Relaxed structures from a DFT study of a regular In-O bond near the interface of amorphous SiO2 on amorphous InGaZnO4 (model 2)

They can include metastable forms and reference structures, such as a clean host or a free molecule. Learned potentials proposed many of the starting structures, and made any amorphous part.

A reaction's end (Ga20H2In20O151Si35Zn20), relaxed in r2SCAN:
248
Lattice="11 0 0 0 11 0 0 0 26.7144" pbc="T T T"
In 8.433 5.845 0.131
In 0.007 9.048 0.065
O 3.506 9.058 0.128
Zn 9.054 1.177 0.246
O 7.02 1.484 0.188
Zn 10.743 3.54 0.609
O 7.261 3.994 0.563
O 6.697 6.946 0.746
O 6.793 9.52 0.915
Zn 5.93 0.231 1.048
O 9.762 10.555 0.998
Ga 2.559 10.522 1.106
Zn 2.66 7.559 1.225
O 9.727 7.806 1.272
Zn 2.377 2.553 1.715
O 3.96 6.247 1.692
O 4.244 0.036 1.806
O 9.565 2.433 1.799
O 1.453 9.177 1.814
O 1.048 4.075 2.002
O 9.108 5.344 2.111
O 1.651 0.855 2.155
In 8.487 9.241 2.262
Zn 10.587 0.731 2.448
Zn 10.706 6.597 2.384
In 7.902 3.444 2.591
In 5.719 6.675 2.597
O 1.494 6.844 2.939
O 3.552 3.324 2.964
In 2.837 5.242 3.179
O 6.612 1.985 3.34
O 7.48 7.646 3.45
Ga 4.579 10.248 3.474
O 8.945 10.825 3.533
O 6.758 5.078 3.632
Ga 1.659 8.59 3.647
O 3.56 8.737 3.717
In 0.06 3.607 3.77
Ga 8.501 5.995 3.847
O 6.382 10.181 3.765
Zn 4.827 2.374 4.014
O 0.169 1.637 4.229
Zn 1.941 0.839 4.273
Ga 7.373 0.668 4.437
O 9.157 4.094 4.401
O 4.426 6.247 4.436
O 10.069 6.768 4.444
O 3.89 0.606 4.513
O 0.949 10.016 4.622
O 1.545 4.654 5.041
Zn 10.089 0.098 5.139
Zn 6.905 8.676 5.124
Ga 5.739 5.144 5.315
Ga 3.731 7.697 5.49
O 8.649 1.382 5.631
O 4.59 3.632 5.58
O 1.812 7.775 5.559
O 5.043 9.001 5.981
Ga 2.772 3.615 6.066
In 0.249 6.352 6.142
O 6.635 6.763 6.106
O 8.338 9.591 6.076
O 6.198 0.954 6.227
O 2.344 1.808 6.202
In 9.05 3.294 6.41
O 7.053 4.254 6.387
In 4.344 0.027 6.534
Ga 1.112 9.501 6.47
O 10.988 10.991 6.91
O 9.538 5.367 7.138
O 3.999 6.686 7.103
Zn 6.162 2.699 7.219
Zn 7.906 0.438 7.281
Ga 0.878 1.529 7.346
Ga 7.717 5.838 7.302
O 2.705 9.873 7.296
O 10.915 3.091 7.374
Zn 5.577 7.785 7.54
O 10.898 8.354 7.467
Ga 9.084 8.869 7.555
O 2.807 4.087 7.828
O 8.046 2.322 8.096
O 1.093 6.146 8.203
O 8.161 7.478 8.341
Ga 2.96 5.889 8.358
O 4.448 0.594 8.609
Zn 0.055 4.517 8.725
Zn 3.392 2.464 8.767
O 8.442 10.181 8.759
O 1.7 1.42 8.986
O 5.439 3.039 8.96
O 7.07 5.359 9.027
O 5.395 8.786 9.105
Ga 0.676 7.859 9.274
In 3.478 9.772 9.254
O 2.593 7.796 9.673
Ga 8.593 2.729 9.783
Ga 8.65 6.205 9.799
Ga 5.591 4.624 9.872
O 3.934 5.555 9.943
O 9.993 1.567 10.016
Zn 9.951 10.625 9.979
O 9.406 4.436 10.142
O 0.599 9.605 10.119
O 10.272 7.122 10.188
In 7.132 9.007 10.188
Ga 0.736 2.063 10.384
In 5.241 1.332 10.487
O 1.015 3.934 10.559
O 3.66 2.673 10.727
O 7.382 2.128 11.084
Ga 3.561 7.148 11.225
O 7.815 7.167 11.151
O 3.517 10.697 11.163
Ga 2.77 4.129 11.357
O 6.177 10.596 11.361
O 8.813 9.78 11.462
O 5.874 4.687 11.688
Zn 10.61 4.712 11.861
O 5.222 7.759 11.889
In 1.552 10.256 11.933
O 0.818 1.198 11.953
In 9.637 7.95 12.203
O 2.778 5.82 12.262
In 7.8 0.44 12.403
O 2.715 8.495 12.492
Zn 6.858 3.354 12.655
In 6.617 6.343 12.747
In 4.605 9.624 12.668
O 10.797 6.346 12.792
O 2.472 3.405 13.023
Zn 1.415 7.189 13.287
O 6.2 1.727 13.415
O 0.212 9.075 13.398
O 10.3 3.521 13.52
O 8.007 4.724 13.48
O 8.154 7.494 13.747
In 0.951 2.155 13.826
O 9.127 0.635 13.909
O 1.63 0.124 14.131
In 3.128 4.902 14.258
O 5.392 10.475 14.334
O 5.096 5.913 14.38
Si 9.117 4.088 14.511
Si 5.475 1.037 14.711
Si 0.773 9.898 14.717
O 3.968 1.614 14.963
O 2.07 6.486 15.132
O 8.126 9.59 15.216
O 8.213 2.999 15.316
Si 8.058 8.004 15.272
Si 9.121 10.836 15.301
O 1.968 3.364 15.436
O 4.083 8.082 15.56
O 9.761 5.005 15.719
Si 5.2 6.925 15.66
O 1.667 8.992 15.681
O 10.594 10.344 15.701
O 6.609 7.607 15.798
O 10.886 2.105 15.915
Si 3.221 2.555 16.023
Si 2.57 7.744 16.044
O 6.284 1.452 16.08
H 0.445 2.832 16.243
O 4.25 3.81 16.265
O 9.094 7.393 16.353
Si 7.772 1.99 16.49
O 8.694 0.687 16.591
H 10.922 1.389 16.571
Si 9.413 5.942 17.003
O 4.949 6.15 17.047
O 2.779 1.776 17.341
Si 4.678 4.67 17.564
O 2.549 7.532 17.637
O 8.025 2.656 17.947
O 8.184 5.305 17.866
O 10.576 6.171 18.11
O 5.949 3.998 18.206
O 0.587 0.714 18.355
Si 7.498 4.03 18.595
Si 1.896 1.679 18.672
O 3.549 4.672 18.698
O 1.332 3.095 19.203
Si 2.582 7.841 19.218
O 9.821 9.684 19.283
O 3.033 9.355 19.553
Si 10.784 10.972 19.573
O 2.889 0.999 19.744
Si 10.846 6.498 19.687
O 1.121 7.477 19.793
O 3.621 6.91 20.017
O 7.573 4.055 20.212
Si 3.753 5.319 20.183
O 9.875 1.069 20.357
O 0.094 5.069 20.437
O 9.672 7.346 20.443
Si 2.569 10.594 20.485
Si 1.203 3.895 20.618
Si 9.26 8.903 20.638
O 0.967 10.5 20.586
O 5.215 5.101 20.765
O 7.673 8.964 21.009
O 2.594 4.616 21.055
Si 6.543 4.471 21.411
O 0.907 2.759 21.729
Si 9.356 0.528 21.804
O 9.812 9.921 21.842
O 7.734 0.479 21.864
O 3.207 10.673 21.941
Si 7.197 9.966 22.227
O 6.02 3.193 22.26
O 7.244 5.567 22.34
O 5.604 9.841 22.302
O 9.993 1.455 22.958
Si 4.398 10.642 23.014
Si 0.414 2.222 23.167
O 4.971 1.089 23.44
O 9.576 5.011 23.399
O 8.827 7.437 23.398
Si 5.404 2.628 23.628
Si 8.236 5.927 23.563
O 7.808 9.742 23.72
O 1.363 1.209 24.02
O 4.034 3.371 24.161
O 0.429 3.478 24.163
O 0.934 5.997 24.265
O 3.832 9.91 24.327
Si 8.862 8.707 24.404
Si 10.755 4.896 24.478
O 6.536 2.851 24.778
O 3.217 7.353 24.789
O 10.298 9.228 24.849
O 7.564 5.69 24.982
Si 2.056 6.372 25.373
O 5.576 8.375 25.445
Si 3.985 8.676 25.354
Si 1.224 1.277 25.651
Si 3.504 3.529 25.686
O 8.153 8.234 25.811
O 2.774 4.958 25.873
O 10.232 4.911 26.034
O 10.813 1.857 26.199
O 2.418 2.366 26.212
O 1.545 10.821 26.266
Si 6.408 2.944 26.396
O 1.305 7.146 26.58
Si 6.722 8.293 26.555
O 4.792 3.197 26.66

A reaction's end (Ga20H2In20O151Si35Zn20), relaxed in r2SCAN:
248
Lattice="11 0 0 0 11 0 0 0 26.7144" pbc="T T T"
In 8.427 5.815 0.114
In 0.009 9.049 0.073
O 3.519 9.062 0.148
Zn 9.051 1.173 0.243
O 7.012 1.466 0.172
O 7.268 3.972 0.544
Zn 10.743 3.535 0.614
O 6.719 6.933 0.746
O 6.802 9.508 0.921
Zn 5.927 0.214 1.045
O 9.764 10.557 1.001
Ga 2.561 10.53 1.115
Zn 2.664 7.566 1.237
O 9.736 7.813 1.286
Zn 2.374 2.559 1.721
O 3.968 6.251 1.687
O 4.245 0.044 1.817
O 9.558 2.428 1.792
O 1.45 9.185 1.818
O 1.042 4.08 2.009
O 9.103 5.339 2.105
O 1.648 0.862 2.161
In 8.496 9.242 2.273
Zn 10.711 6.588 2.38
Zn 10.584 0.739 2.454
In 7.903 3.444 2.593
In 5.728 6.675 2.594
O 1.499 6.848 2.94
O 3.558 3.333 2.957
In 2.845 5.249 3.183
O 6.611 1.993 3.352
O 7.483 7.648 3.457
Ga 4.577 10.26 3.49
O 8.947 10.834 3.539
O 6.76 5.078 3.634
Ga 1.642 8.598 3.651
O 3.546 8.752 3.718
In 0.066 3.62 3.786
Ga 8.504 5.994 3.847
O 6.381 10.19 3.771
Zn 4.824 2.385 4.024
O 0.168 1.648 4.238
Zn 1.937 0.846 4.284
Ga 7.373 0.675 4.442
O 9.155 4.09 4.407
O 4.434 6.26 4.421
O 10.078 6.757 4.44
O 3.884 0.619 4.524
O 0.939 10.027 4.628
O 1.548 4.658 5.059
Zn 6.901 8.68 5.13
Zn 10.089 0.105 5.15
Ga 5.735 5.149 5.318
Ga 3.724 7.714 5.468
O 8.644 1.381 5.645
O 4.577 3.647 5.584
O 1.797 7.788 5.558
O 5.035 9.016 5.975
Ga 2.769 3.621 6.094
O 6.626 6.76 6.114
O 8.343 9.583 6.078
O 6.19 0.963 6.248
O 2.345 1.813 6.229
In 0.247 6.354 6.153
In 9.049 3.293 6.426
O 7.047 4.247 6.39
Ga 1.107 9.504 6.478
In 4.334 0.045 6.553
O 10.989 10.996 6.925
O 9.536 5.369 7.134
O 3.979 6.693 7.06
Zn 7.897 0.43 7.291
Zn 6.164 2.704 7.252
Ga 7.713 5.833 7.305
O 2.698 9.888 7.307
Ga 0.884 1.526 7.375
O 10.907 3.081 7.414
Zn 5.55 7.785 7.53
O 10.896 8.359 7.487
Ga 9.073 8.862 7.566
O 2.8 4.096 7.859
O 8.049 2.312 8.114
O 1.097 6.14 8.213
Ga 2.973 5.908 8.347
O 8.15 7.468 8.35
O 4.433 0.608 8.638
Zn 3.377 2.492 8.832
Zn 0.086 4.507 8.754
O 8.425 10.173 8.764
O 1.693 1.431 9.025
O 5.409 3.048 8.981
O 7.121 5.298 9.031
O 5.384 8.789 9.092
Ga 0.674 7.862 9.289
In 3.475 9.78 9.266
O 2.576 7.818 9.674
Ga 8.589 2.707 9.805
O 4.066 5.705 9.848
Ga 8.675 6.175 9.787
Ga 5.602 4.64 9.883
Zn 9.914 10.59 10.007
O 9.973 1.531 10.101
O 9.434 4.404 10.146
O 10.276 7.105 10.184
In 7.109 8.963 10.199
O 0.573 9.6 10.176
Ga 0.712 2.028 10.433
In 5.249 1.329 10.505
O 1.019 3.892 10.647
O 3.675 2.691 10.806
O 7.352 2.102 11.082
O 7.83 7.119 11.142
Ga 3.621 7.122 11.166
O 3.509 10.678 11.184
O 6.157 10.572 11.369
Ga 2.701 4.01 11.542
O 8.781 9.717 11.453
O 5.85 4.684 11.707
Zn 10.559 4.667 11.886
O 5.251 7.774 11.874
O 0.929 1.219 12.018
In 1.559 10.235 11.966
O 2.888 5.771 12.243
In 9.632 7.917 12.215
In 7.768 0.379 12.419
O 2.711 8.443 12.498
Zn 6.837 3.324 12.646
In 6.659 6.338 12.735
In 4.594 9.605 12.688
O 10.818 6.317 12.763
Zn 1.458 7.08 13.244
O 2.469 3.452 13.273
O 6.169 1.708 13.425
O 10.26 3.536 13.518
O 7.963 4.694 13.481
O 0.175 8.963 13.486
O 9.243 0.673 13.717
O 8.158 7.49 13.76
In 0.858 2.115 13.914
O 1.659 10.969 14.145
In 3.38 4.981 14.252
O 5.268 6.03 14.407
O 5.329 10.485 14.365
Si 9.076 4.068 14.513
Si 5.412 1.054 14.724
Si 0.861 9.729 14.728
O 3.92 1.661 14.97
O 8.457 9.709 14.98
O 2.158 6.422 15.13
Si 9.332 0.134 15.247
Si 8.137 8.176 15.228
O 8.191 2.95 15.312
O 10.514 1.477 15.467
O 4.112 8.092 15.582
O 1.64 2.933 15.677
O 9.671 5.025 15.705
Si 5.342 7.06 15.684
O 6.639 7.947 15.787
O 1.685 8.887 15.795
O 10.651 10.118 15.863
O 6.185 1.512 16.099
Si 3.096 2.505 16.064
Si 2.639 7.654 16.079
O 3.975 3.954 16.189
H 10.87 1.697 16.335
O 9.066 7.445 16.35
Si 7.697 1.964 16.494
O 8.522 0.591 16.577
H 0.053 10.493 16.671
Si 9.322 5.97 16.975
O 5.128 6.162 17.008
O 3.056 1.786 17.503
Si 4.637 4.717 17.489
O 2.66 7.424 17.666
O 8.061 5.329 17.803
O 8.007 2.654 17.929
O 5.866 3.898 18.061
O 10.479 6.15 18.103
O 0.686 0.661 18.336
Si 7.408 4.026 18.52
Si 1.992 1.67 18.697
O 3.555 4.81 18.662
O 1.363 3.067 19.2
Si 2.58 7.837 19.224
O 9.864 9.699 19.262
O 3.009 9.369 19.5
Si 10.837 10.976 19.583
Si 10.823 6.494 19.654
O 1.082 7.501 19.702
O 2.897 1 19.854
O 7.497 4.057 20.135
O 3.568 6.953 20.131
Si 3.754 5.36 20.184
O 9.922 1.085 20.338
O 0.131 5.078 20.407
O 9.673 7.354 20.436
Si 2.581 10.562 20.514
Si 1.225 3.889 20.6
Si 9.277 8.917 20.616
O 0.98 10.481 20.619
O 5.226 5.153 20.735
O 2.627 4.586 21.034
O 7.689 8.987 20.984
Si 6.535 4.487 21.379
O 0.913 2.775 21.728
O 7.757 0.497 21.843
Si 9.378 0.546 21.784
O 9.824 9.936 21.82
O 3.214 10.547 21.969
O 5.997 3.227 22.242
Si 7.229 9.981 22.217
O 7.286 5.559 22.297
O 5.639 9.844 22.316
O 10.007 1.467 22.945
Si 4.419 10.627 23.023
Si 0.428 2.233 23.165
O 4.947 1.108 23.378
O 9.599 5.017 23.391
O 8.831 7.441 23.385
Si 8.251 5.925 23.542
Si 5.387 2.639 23.605
O 7.847 9.759 23.708
O 1.371 1.213 24.019
O 4.024 3.377 24.156
O 0.446 3.484 24.167
O 0.944 6.007 24.27
Si 8.879 8.705 24.399
O 3.885 9.939 24.372
Si 10.77 4.902 24.478
O 6.523 2.833 24.758
O 3.216 7.376 24.794
O 10.317 9.213 24.848
O 7.568 5.68 24.954
Si 2.064 6.385 25.379
Si 4 8.682 25.375
O 5.585 8.353 25.459
Si 1.228 1.282 25.651
Si 3.504 3.536 25.684
O 8.164 8.232 25.802
O 2.786 4.971 25.874
O 10.238 4.91 26.032
O 10.813 1.857 26.194
O 2.414 2.378 26.213
O 1.556 10.828 26.268
Si 6.405 2.926 26.379
O 4.793 3.195 26.65
O 1.311 7.151 26.588
Si 6.74 8.283 26.559

A reaction's end (Ga20H2In20O151Si35Zn20), relaxed in r2SCAN:
248
Lattice="11 0 0 0 11 0 0 0 26.7144" pbc="T T T"
In 8.403 5.775 0.095
In 0.004 9.024 0.081
Zn 9.029 1.147 0.24
O 6.992 1.438 0.153
O 3.536 9.047 0.167
O 7.256 3.94 0.531
Zn 10.726 3.508 0.62
O 6.72 6.905 0.749
O 6.807 9.483 0.912
Zn 5.908 0.174 1.013
O 9.752 10.537 0.999
Ga 2.551 10.517 1.118
Zn 2.667 7.558 1.25
O 9.735 7.8 1.303
Zn 2.353 2.545 1.73
O 3.96 6.232 1.69
O 4.232 0.048 1.807
O 9.536 2.401 1.791
O 1.443 9.172 1.819
O 1.016 4.068 2.021
O 9.074 5.318 2.099
O 1.626 0.845 2.166
In 8.493 9.221 2.275
Zn 10.703 6.545 2.363
Zn 10.564 0.721 2.453
In 7.888 3.428 2.587
In 5.719 6.655 2.594
O 1.486 6.829 2.942
O 3.537 3.324 2.961
In 2.835 5.237 3.19
O 6.593 1.988 3.354
O 7.465 7.634 3.461
Ga 4.555 10.256 3.476
O 8.929 10.815 3.542
O 6.743 5.059 3.642
Ga 1.618 8.584 3.645
O 3.524 8.75 3.71
In 0.051 3.606 3.799
Ga 8.483 5.975 3.84
O 6.356 10.181 3.761
Zn 4.81 2.387 4.022
Zn 1.908 0.827 4.274
O 0.151 1.634 4.251
Ga 7.351 0.661 4.432
O 9.134 4.064 4.404
O 4.428 6.254 4.416
O 10.06 6.73 4.425
O 3.85 0.622 4.498
O 0.904 10.011 4.619
O 1.531 4.638 5.075
Zn 6.872 8.673 5.119
Zn 10.073 0.093 5.153
Ga 5.717 5.137 5.329
Ga 3.705 7.711 5.456
O 1.778 7.775 5.545
O 8.617 1.343 5.648
O 4.553 3.639 5.594
O 5.017 9.01 5.966
Ga 2.751 3.614 6.131
In 0.232 6.331 6.123
O 6.632 6.728 6.123
O 8.294 9.569 6.098
O 6.161 0.962 6.231
O 2.344 1.797 6.28
In 9.017 3.246 6.412
O 7.025 4.221 6.406
In 4.29 0.069 6.517
Ga 1.072 9.478 6.464
O 10.967 10.969 6.932
O 3.959 6.67 7.029
O 9.533 5.308 7.121
Zn 7.843 0.387 7.288
Zn 6.13 2.685 7.263
Ga 7.715 5.79 7.323
O 2.674 9.88 7.26
Ga 0.872 1.483 7.413
O 10.87 3.019 7.415
O 10.849 8.317 7.439
Zn 5.551 7.742 7.492
Ga 9.029 8.835 7.577
O 2.782 4.112 7.891
O 8.024 2.271 8.124
O 1.045 6.095 8.18
Ga 2.946 5.95 8.357
O 8.175 7.401 8.354
O 4.399 0.614 8.586
Zn 10.978 4.505 8.668
O 8.352 10.124 8.783
Zn 3.316 2.503 8.861
O 5.373 3.062 8.994
O 1.645 1.431 9.087
O 7.164 5.242 9.068
O 5.392 8.732 9.055
Ga 0.637 7.817 9.224
In 3.514 9.711 9.173
O 2.548 7.748 9.546
Ga 8.58 2.7 9.802
O 4.133 5.752 9.806
Ga 8.687 6.175 9.815
Ga 5.62 4.644 9.909
O 0.484 9.579 10.025
Zn 9.814 10.572 10.014
O 9.47 4.384 10.142
O 9.937 1.506 10.171
O 10.298 7.075 10.228
In 7.016 8.948 10.289
In 5.246 1.336 10.426
Ga 0.67 1.994 10.516
O 3.66 2.635 10.844
O 1.019 3.812 10.832
O 7.325 2.15 11.076
Ga 3.673 7.081 11.125
O 3.471 10.594 11.059
O 7.855 7.127 11.177
O 6.076 10.617 11.306
O 8.713 9.738 11.519
Ga 2.716 3.913 11.658
O 5.855 4.743 11.741
In 1.544 10.118 11.736
Zn 10.553 4.672 11.907
O 5.275 7.859 11.867
O 0.891 1.107 12.099
O 2.957 5.685 12.233
In 9.632 7.946 12.254
O 2.682 8.27 12.276
In 7.623 0.406 12.415
Zn 6.886 3.385 12.637
O 10.764 6.304 12.831
In 6.669 6.408 12.765
In 4.378 9.642 12.752
Zn 1.444 7.045 13.16
O 0.274 9.075 13.295
O 6.147 1.827 13.44
O 2.572 3.418 13.435
O 8.069 4.73 13.434
O 10.331 3.476 13.619
O 8.975 0.754 13.828
O 8.155 7.558 13.848
O 2.413 10.503 13.798
In 0.932 2.105 13.892
O 5.569 10.478 14.193
In 3.453 5.086 14.253
O 5.268 6.213 14.411
Si 9.135 4.138 14.537
Si 1.108 9.864 14.479
Si 5.59 1.002 14.73
O 0.144 0.086 15
Si 9.495 0.005 15.128
O 2.144 6.5 15.071
O 4.132 1.562 15.199
O 8.939 9.515 15.305
O 8.236 3.088 15.398
Si 8.151 8.115 15.371
O 9.753 5.175 15.626
O 4 8.242 15.581
Si 5.279 7.25 15.695
O 1.408 8.919 15.749
O 1.632 2.499 15.755
O 6.574 8.17 15.782
O 6.577 1.188 16.013
Si 2.499 7.77 16.034
Si 3.172 2.43 16.14
O 3.859 4.006 16.164
O 9.148 0.815 16.471
Si 7.961 1.909 16.465
O 8.827 7.293 16.567
H 0.273 3.156 16.87
O 5.066 6.25 16.954
Si 9.373 5.848 17.06
O 10.448 3.334 17.351
Si 4.627 4.776 17.436
O 2.547 7.513 17.614
O 3.212 1.938 17.666
O 5.881 3.918 17.883
O 8.191 5.095 17.875
O 7.902 2.428 17.994
H 10.435 2.681 18.056
O 10.536 6.202 18.137
O 0.819 0.784 18.448
Si 7.378 3.858 18.506
O 3.61 4.861 18.663
Si 2.12 1.744 18.832
Si 2.581 7.909 19.181
O 1.515 3.154 19.32
O 9.939 9.761 19.273
O 2.989 9.449 19.436
Si 10.916 0.039 19.595
Si 10.86 6.534 19.691
O 1.143 7.51 19.771
O 3.003 1.039 19.988
O 3.67 7.066 20.007
O 7.379 3.887 20.12
Si 3.808 5.475 20.161
O 9.967 1.136 20.347
O 0.144 5.122 20.466
O 9.714 7.414 20.452
Si 2.615 10.574 20.547
Si 9.33 8.981 20.614
Si 1.299 4 20.683
O 5.273 5.252 20.724
O 1.017 10.532 20.677
O 7.738 9.054 20.971
O 2.672 4.781 21.069
Si 6.507 4.456 21.366
Si 9.424 0.597 21.793
O 1.017 2.881 21.815
O 9.859 9.987 21.837
O 7.802 0.544 21.887
O 3.244 10.415 21.993
O 5.878 3.255 22.244
Si 7.284 10.016 22.231
O 7.359 5.474 22.254
O 5.697 9.865 22.345
O 10.059 1.528 22.942
Si 4.442 10.597 23.039
Si 0.481 2.272 23.203
O 4.891 1.108 23.364
O 9.634 4.99 23.41
O 8.821 7.407 23.373
Si 8.271 5.88 23.524
Si 5.32 2.636 23.61
O 7.894 9.752 23.719
O 1.399 1.217 24.041
O 3.963 3.362 24.184
O 0.484 3.484 24.255
O 0.95 6.012 24.29
Si 8.894 8.663 24.396
O 3.925 9.933 24.407
Si 10.788 4.901 24.514
O 6.474 2.817 24.747
O 3.221 7.366 24.811
O 7.564 5.633 24.926
O 10.339 9.149 24.851
Si 2.067 6.382 25.402
Si 4.014 8.664 25.394
O 5.594 8.314 25.463
Si 1.221 1.266 25.67
Si 3.477 3.526 25.718
O 8.172 8.186 25.798
O 2.773 4.966 25.913
O 10.24 4.915 26.061
O 10.798 1.826 26.207
O 2.392 2.369 26.261
O 1.553 10.807 26.272
Si 6.382 2.9 26.37
O 1.311 7.146 26.608
Si 6.751 8.252 26.557
O 4.777 3.177 26.666

A reaction's end (Ga20H2In20O151Si35Zn20), relaxed in r2SCAN:
248
Lattice="11 0 0 0 11 0 0 0 26.7144" pbc="T T T"
O 6.988 1.441 0.144
In 8.408 5.781 0.095
In 0.002 9.033 0.068
Zn 9.029 1.15 0.233
O 3.53 9.056 0.162
O 7.256 3.944 0.519
Zn 10.725 3.511 0.622
O 6.728 6.915 0.743
O 6.806 9.49 0.914
Zn 5.909 0.184 1.021
O 9.754 10.54 0.991
Ga 2.549 10.525 1.116
Zn 2.667 7.564 1.249
O 9.735 7.798 1.284
Zn 2.354 2.554 1.732
O 3.967 6.243 1.687
O 4.232 0.051 1.81
O 9.532 2.398 1.778
O 1.443 9.178 1.818
O 1.015 4.072 2.021
O 9.078 5.32 2.091
O 1.626 0.853 2.16
In 8.499 9.222 2.269
Zn 10.71 6.553 2.355
Zn 10.564 0.728 2.452
In 7.89 3.43 2.58
In 5.727 6.662 2.592
O 3.551 3.334 2.946
O 1.495 6.834 2.938
In 2.848 5.246 3.195
O 6.596 1.989 3.351
O 7.474 7.638 3.458
Ga 4.56 10.265 3.482
O 8.94 10.816 3.535
O 6.749 5.063 3.64
Ga 1.629 8.59 3.646
O 3.533 8.757 3.713
In 0.066 3.615 3.811
Ga 8.49 5.976 3.835
O 6.363 10.186 3.764
Zn 4.813 2.395 4.025
O 0.158 1.639 4.25
Zn 1.915 0.833 4.276
Ga 7.359 0.662 4.426
O 9.138 4.062 4.391
O 4.438 6.264 4.413
O 10.073 6.731 4.407
O 3.857 0.63 4.504
O 0.912 10.017 4.622
O 1.547 4.643 5.079
Zn 6.878 8.674 5.122
Zn 10.081 0.092 5.156
Ga 5.721 5.143 5.331
Ga 3.721 7.72 5.462
O 1.792 7.784 5.542
O 8.621 1.338 5.645
O 4.553 3.651 5.588
O 5.028 9.018 5.976
Ga 2.763 3.62 6.149
In 0.244 6.346 6.111
O 6.641 6.729 6.121
O 8.309 9.571 6.09
O 6.164 0.972 6.25
O 2.363 1.8 6.286
In 9.019 3.244 6.399
O 7.024 4.216 6.41
In 4.293 0.086 6.535
Ga 1.086 9.486 6.468
O 10.981 10.976 6.938
O 3.978 6.67 7.029
O 9.54 5.312 7.081
Zn 7.848 0.387 7.291
Zn 6.14 2.688 7.296
Ga 7.721 5.784 7.319
O 2.685 9.884 7.27
Ga 0.892 1.488 7.416
O 10.882 3.017 7.384
O 10.864 8.326 7.439
Zn 5.566 7.746 7.506
Ga 9.041 8.837 7.571
O 2.8 4.114 7.911
O 8.04 2.275 8.121
O 1.064 6.103 8.16
O 8.191 7.399 8.336
Ga 2.97 5.958 8.367
O 4.404 0.611 8.617
Zn 10.989 4.519 8.61
O 8.377 10.125 8.78
Zn 3.329 2.52 8.92
O 5.376 3.049 9.03
O 1.65 1.451 9.099
O 7.163 5.256 9.07
O 5.421 8.742 9.07
Ga 0.667 7.82 9.223
In 3.529 9.701 9.186
O 2.575 7.73 9.537
Ga 8.598 2.728 9.793
O 4.18 5.762 9.802
Ga 8.692 6.207 9.798
Ga 5.645 4.63 9.947
O 9.496 4.418 10.042
O 0.558 9.593 10.025
Zn 9.878 10.558 9.962
O 9.926 1.501 10.201
O 10.318 7.092 10.222
In 7.026 8.96 10.335
In 5.262 1.315 10.467
Ga 0.661 2 10.525
O 1.032 3.813 10.823
O 3.685 2.629 10.923
O 7.354 2.205 11.081
Ga 3.726 7.053 11.133
O 3.534 10.583 11.084
O 7.888 7.136 11.195
O 6.167 10.645 11.36
O 8.787 9.759 11.502
Ga 2.671 3.856 11.731
O 5.888 4.72 11.77
Zn 10.53 4.783 11.783
In 1.594 10.141 11.765
O 5.323 7.842 11.883
O 0.936 1.129 12.116
O 2.99 5.644 12.235
In 7.819 0.488 12.345
In 9.657 7.973 12.271
O 2.721 8.245 12.259
Zn 6.949 3.392 12.724
O 10.798 6.343 12.822
In 6.728 6.374 12.81
In 4.429 9.615 12.774
Zn 1.481 7.049 13.135
O 10.017 3.55 13.208
O 0.293 9.113 13.296
O 6.335 1.718 13.474
O 2.393 3.456 13.542
O 7.95 4.778 13.628
O 9.185 0.83 13.805
In 0.596 2.259 13.812
O 2.478 10.427 13.826
O 8.177 7.616 13.864
In 3.453 5.087 14.243
O 5.593 10.382 14.261
O 5.239 6.212 14.409
Si 1.147 9.846 14.499
Si 9.165 4.053 14.606
Si 5.752 0.898 14.75
O 0.201 0.035 15.109
O 2.136 6.464 15.092
Si 9.553 0.056 15.153
O 4.342 1.589 15.201
O 8.826 9.637 15.266
O 8.057 3.092 15.403
Si 8.125 8.199 15.37
O 10.521 3.054 15.463
O 3.986 8.22 15.613
O 1.83 2.027 15.662
O 9.602 5.278 15.66
Si 5.262 7.227 15.699
O 6.556 8.136 15.801
O 1.399 8.875 15.764
Si 2.489 7.735 16.049
O 6.669 1.035 16.09
H 0.015 3.575 16.099
H 1.281 1.474 16.242
Si 3.355 2.331 16.166
O 3.789 3.962 16.189
O 9.217 0.864 16.503
Si 7.984 1.908 16.49
O 8.847 7.482 16.625
O 5.044 6.208 16.95
Si 9.264 5.989 17.059
Si 4.606 4.748 17.445
O 2.534 7.479 17.631
O 3.241 1.917 17.705
O 5.858 3.861 17.857
O 8.093 5.206 17.877
O 7.998 2.515 17.992
O 10.479 6.154 18.137
O 0.837 0.807 18.407
Si 7.361 3.904 18.489
O 3.611 4.847 18.686
Si 2.117 1.767 18.863
Si 2.549 7.912 19.185
O 9.919 9.79 19.233
O 1.481 3.185 19.279
O 2.959 9.456 19.432
Si 10.891 0.074 19.55
Si 10.819 6.541 19.68
O 1.098 7.523 19.751
O 2.979 1.062 20.026
O 3.624 7.069 20.029
O 7.344 3.929 20.102
Si 3.785 5.482 20.18
O 9.952 1.16 20.319
O 9.671 7.436 20.414
O 0.116 5.135 20.462
Si 9.305 9.009 20.575
O 0.987 10.559 20.639
Si 2.586 10.578 20.55
Si 1.267 4.008 20.671
O 5.246 5.281 20.756
O 7.714 9.085 20.936
O 2.642 4.775 21.067
Si 6.492 4.478 21.37
Si 9.411 0.614 21.765
O 0.995 2.869 21.781
O 9.841 10.002 21.801
O 7.79 0.565 21.862
O 3.211 10.4 21.995
O 5.874 3.264 22.236
Si 7.268 10.039 22.207
O 7.355 5.487 22.254
O 5.679 9.89 22.321
O 10.05 1.532 22.922
Si 4.422 10.606 23.028
Si 0.472 2.273 23.186
O 4.859 1.124 23.338
O 9.634 5.009 23.401
O 8.814 7.425 23.36
Si 8.271 5.897 23.521
Si 5.309 2.644 23.601
O 7.883 9.767 23.69
O 1.39 1.222 24.027
O 3.959 3.379 24.176
O 0.484 3.495 24.223
O 0.95 6.021 24.284
Si 8.886 8.685 24.38
O 3.926 9.942 24.401
Si 10.788 4.909 24.505
O 6.465 2.813 24.737
O 3.218 7.376 24.803
O 10.33 9.172 24.835
O 7.569 5.65 24.924
Si 2.067 6.392 25.397
Si 4.011 8.673 25.39
O 5.59 8.322 25.462
Si 1.218 1.274 25.659
Si 3.473 3.536 25.712
O 8.165 8.214 25.783
O 2.771 4.977 25.909
O 10.243 4.913 26.051
O 10.794 1.837 26.188
O 2.387 2.378 26.246
O 1.552 10.817 26.265
Si 6.379 2.903 26.362
O 1.311 7.158 26.601
Si 6.75 8.264 26.554
O 4.774 3.184 26.656
